Relaxed surfaces of Th13S13SrRu (Cmcm)

Miller indices refer to the conventional cell with roughly a = 4.0 Å, b = 160.6 Å, c = 4.0 Å. A slab's termination, or an adsorbate's site, needn't be the most stable one. Unless it was free, the lattice is the bulk crystal's, which may come from another functional.

A (010) slab (2 Ru, 26 S, 2 Sr and 26 Th atoms), relaxed in r2SCAN+rVV10:
56
Lattice="3.999 0 0 0 4.0705 0 0 0 93.0983" pbc="T T F"
S 1.999 1.018 7.859
Sr 0 3.053 7.862
S 0 3.053 10.721
Th 1.999 1.018 10.855
Th 0 3.053 13.611
S 1.999 1.018 13.693
Th 1.999 1.018 16.527
S 0 3.053 16.472
Th 0 3.053 19.333
S 1.999 1.018 19.377
Th 1.999 1.018 22.225
S 0 3.053 22.192
S 1.999 1.018 25.074
Th 0 3.053 25.051
Th 1.999 1.018 27.923
S 0 3.053 27.905
S 1.999 1.018 30.777
Th 0 3.053 30.76
Th 1.999 1.018 33.632
S 0 3.053 33.613
S 1.999 1.018 36.477
Th 0 3.053 36.472
Th 1.999 1.018 39.324
S 0 3.053 39.34
S 1.999 1.018 42.181
Th 0 3.053 42.27
Th 1.999 1.018 45.07
Ru 0 3.053 45.426
Ru 0 1.018 47.672
Th 1.999 3.053 48.028
Th 0 1.018 50.829
S 1.999 3.053 50.917
S 0 1.018 53.759
Th 1.999 3.053 53.774
Th 0 1.018 56.627
S 1.999 3.053 56.622
S 0 1.018 59.485
Th 1.999 3.053 59.466
Th 0 1.018 62.339
S 1.999 3.053 62.322
S 0 1.018 65.193
Th 1.999 3.053 65.176
Th 0 1.018 68.047
S 1.999 3.053 68.025
S 0 1.018 70.906
Th 1.999 3.053 70.874
S 1.999 3.053 73.721
Th 0 1.018 73.765
S 0 1.018 76.626
Th 1.999 3.053 76.571
S 1.999 3.053 79.406
Th 0 1.018 79.487
Th 1.999 3.053 82.243
S 0 1.018 82.378
Sr 0 1.018 85.236
S 1.999 3.053 85.239

A (010) slab with Ru2S2Th4 beyond the crystal's formula (4 Ru, 28 S, 2 Sr and 30 Th atoms), relaxed in r2SCAN+rVV10:
64
Lattice="3.999 0 0 0 4.0705 0 0 0 104.7913" pbc="T T F"
S 0 1.018 7.683
Th 1.999 3.053 8.116
Th 0 1.018 10.738
Ru 1.999 3.053 10.874
Ru 1.999 1.018 13.23
Th 0 3.053 13.685
Th 1.999 1.018 16.477
S 0 3.053 16.553
S 1.999 1.018 19.393
Th 0 3.053 19.403
Th 1.999 1.018 22.259
S 0 3.053 22.251
S 1.999 1.018 25.115
Th 0 3.053 25.096
Th 1.999 1.018 27.967
S 0 3.053 27.952
S 1.999 1.018 30.821
Th 0 3.053 30.807
Th 1.999 1.018 33.674
S 0 3.053 33.656
S 1.999 1.018 36.532
Th 0 3.053 36.506
Th 1.999 1.018 39.39
S 0 3.053 39.354
Th 0 3.053 42.205
S 1.999 1.018 42.251
S 0 3.053 45.038
Th 1.999 1.018 45.112
Th 0 3.053 47.872
S 1.999 1.018 48.008
S 0 3.053 50.833
Sr 1.999 1.018 50.917
Sr 0 3.053 53.874
S 1.999 1.018 53.958
S 0 3.053 56.784
Th 1.999 1.018 56.919
Th 0 3.053 59.68
S 1.999 1.018 59.753
S 0 3.053 62.541
Th 1.999 1.018 62.586
S 1.999 1.018 65.437
Th 0 3.053 65.401
Th 1.999 1.018 68.285
S 0 3.053 68.259
S 1.999 1.018 71.135
Th 0 3.053 71.117
Th 1.999 1.018 73.985
S 0 3.053 73.97
S 1.999 1.018 76.839
Th 0 3.053 76.824
Th 1.999 1.018 79.695
S 0 3.053 79.676
S 1.999 1.018 82.541
Th 0 3.053 82.532
Th 1.999 1.018 85.388
S 0 3.053 85.399
S 1.999 1.018 88.238
Th 0 3.053 88.314
Th 1.999 1.018 91.106
Ru 0 3.053 91.561
Ru 0 1.018 93.917
Th 1.999 3.053 94.054
Th 0 1.018 96.675
S 1.999 3.053 97.108

A (010) slab with Ru2S24Th26 beyond the crystal's formula (4 Ru, 50 S, 2 Sr and 52 Th atoms), relaxed in r2SCAN+rVV10:
108
Lattice="3.999 0 0 0 4.0705 0 0 0 167.7166" pbc="T T F"
S 0 3.053 7.662
Th 1.999 1.018 8.084
Th 0 3.053 10.667
S 1.999 1.018 10.821
S 0 3.053 13.539
Th 1.999 1.018 13.642
Th 0 3.053 16.415
S 1.999 1.018 16.485
Th 1.999 1.018 19.329
S 0 3.053 19.275
Th 0 3.053 22.136
S 1.999 1.018 22.175
Th 1.999 1.018 25.021
S 0 3.053 24.992
Th 0 3.053 27.849
S 1.999 1.018 27.874
Th 1.999 1.018 30.728
S 0 3.053 30.702
S 1.999 1.018 33.571
Th 0 3.053 33.561
Th 1.999 1.018 36.417
S 0 3.053 36.43
S 1.999 1.018 39.273
Th 0 3.053 39.361
Th 1.999 1.018 42.161
Ru 0 3.053 42.516
Ru 0 1.018 44.763
Th 1.999 3.053 45.12
Th 0 1.018 47.919
S 1.999 3.053 48.009
S 0 1.018 50.85
Th 1.999 3.053 50.865
Th 0 1.018 53.718
S 1.999 3.053 53.712
S 0 1.018 56.576
Th 1.999 3.053 56.557
Th 0 1.018 59.429
S 1.999 3.053 59.412
S 0 1.018 62.283
Th 1.999 3.053 62.266
Th 0 1.018 65.136
S 1.999 3.053 65.116
S 0 1.018 67.995
Th 1.999 3.053 67.966
S 1.999 3.053 70.814
Th 0 1.018 70.852
S 0 1.018 73.713
Th 1.999 3.053 73.665
S 1.999 3.053 76.499
Th 0 1.018 76.574
Th 1.999 3.053 79.333
S 0 1.018 79.47
S 1.999 3.053 82.295
Sr 0 1.018 82.38
Sr 1.999 3.053 85.337
S 0 1.018 85.422
S 1.999 3.053 88.247
Th 0 1.018 88.383
Th 1.999 3.053 91.143
S 0 1.018 91.218
S 1.999 3.053 94.004
Th 0 1.018 94.051
S 0 1.018 96.902
Th 1.999 3.053 96.864
S 1.999 3.053 99.722
Th 0 1.018 99.751
S 0 1.018 102.601
Th 1.999 3.053 102.58
S 1.999 3.053 105.433
Th 0 1.018 105.45
S 0 1.018 108.304
Th 1.999 3.053 108.287
S 1.999 3.053 111.14
Th 0 1.018 111.16
S 0 1.018 114.004
Th 1.999 3.053 113.999
Th 0 1.018 116.851
S 1.999 3.053 116.867
S 0 1.018 119.708
Th 1.999 3.053 119.797
Th 0 1.018 122.596
Ru 1.999 3.053 122.953
Ru 1.999 1.018 125.201
Th 0 3.053 125.556
Th 1.999 1.018 128.356
S 0 3.053 128.444
S 1.999 1.018 131.287
Th 0 3.053 131.3
S 0 3.053 134.146
Th 1.999 1.018 134.155
S 1.999 1.018 137.014
Th 0 3.053 136.989
S 0 3.053 139.843
Th 1.999 1.018 139.868
S 1.999 1.018 142.725
Th 0 3.053 142.695
S 0 3.053 145.541
Th 1.999 1.018 145.58
S 1.999 1.018 148.442
Th 0 3.053 148.388
S 0 3.053 151.232
Th 1.999 1.018 151.301
Th 0 3.053 154.074
S 1.999 1.018 154.178
S 0 3.053 156.896
Th 1.999 1.018 157.049
Th 0 3.053 159.633
S 1.999 1.018 160.055

A (010) slab with S2Sr2 beyond the crystal's formula (2 Ru, 28 S, 4 Sr and 26 Th atoms), relaxed in r2SCAN+rVV10:
60
Lattice="3.999 0 0 0 4.0705 0 0 0 99.1817" pbc="T T F"
S 0 3.053 7.816
Sr 1.999 1.018 7.896
S 1.999 1.018 10.923
Sr 0 3.053 10.85
S 0 3.053 13.762
Th 1.999 1.018 13.9
S 1.999 1.018 16.732
Th 0 3.053 16.656
S 0 3.053 19.517
Th 1.999 1.018 19.565
S 1.999 1.018 22.415
Th 0 3.053 22.377
S 0 3.053 25.235
Th 1.999 1.018 25.263
S 1.999 1.018 28.113
Th 0 3.053 28.094
S 0 3.053 30.947
Th 1.999 1.018 30.963
S 1.999 1.018 33.817
Th 0 3.053 33.801
Th 1.999 1.018 36.673
S 0 3.053 36.654
S 1.999 1.018 39.517
Th 0 3.053 39.513
Th 1.999 1.018 42.364
S 0 3.053 42.381
S 1.999 1.018 45.221
Th 0 3.053 45.31
Th 1.999 1.018 48.11
Ru 0 3.053 48.467
Ru 0 1.018 50.715
Th 1.999 3.053 51.071
Th 0 1.018 53.871
S 1.999 3.053 53.961
S 0 1.018 56.801
Th 1.999 3.053 56.818
Th 0 1.018 59.669
S 1.999 3.053 59.665
S 0 1.018 62.527
Th 1.999 3.053 62.509
Th 0 1.018 65.38
S 1.999 3.053 65.365
S 0 1.018 68.235
Th 1.999 3.053 68.219
Th 0 1.018 71.088
S 1.999 3.053 71.069
S 0 1.018 73.946
Th 1.999 3.053 73.919
Th 0 1.018 76.804
S 1.999 3.053 76.767
Th 1.999 3.053 79.617
S 0 1.018 79.664
Th 0 1.018 82.526
S 1.999 3.053 82.45
Th 1.999 3.053 85.282
S 0 1.018 85.42
Sr 0 1.018 88.332
S 1.999 3.053 88.259
Sr 1.999 3.053 91.286
S 0 1.018 91.366
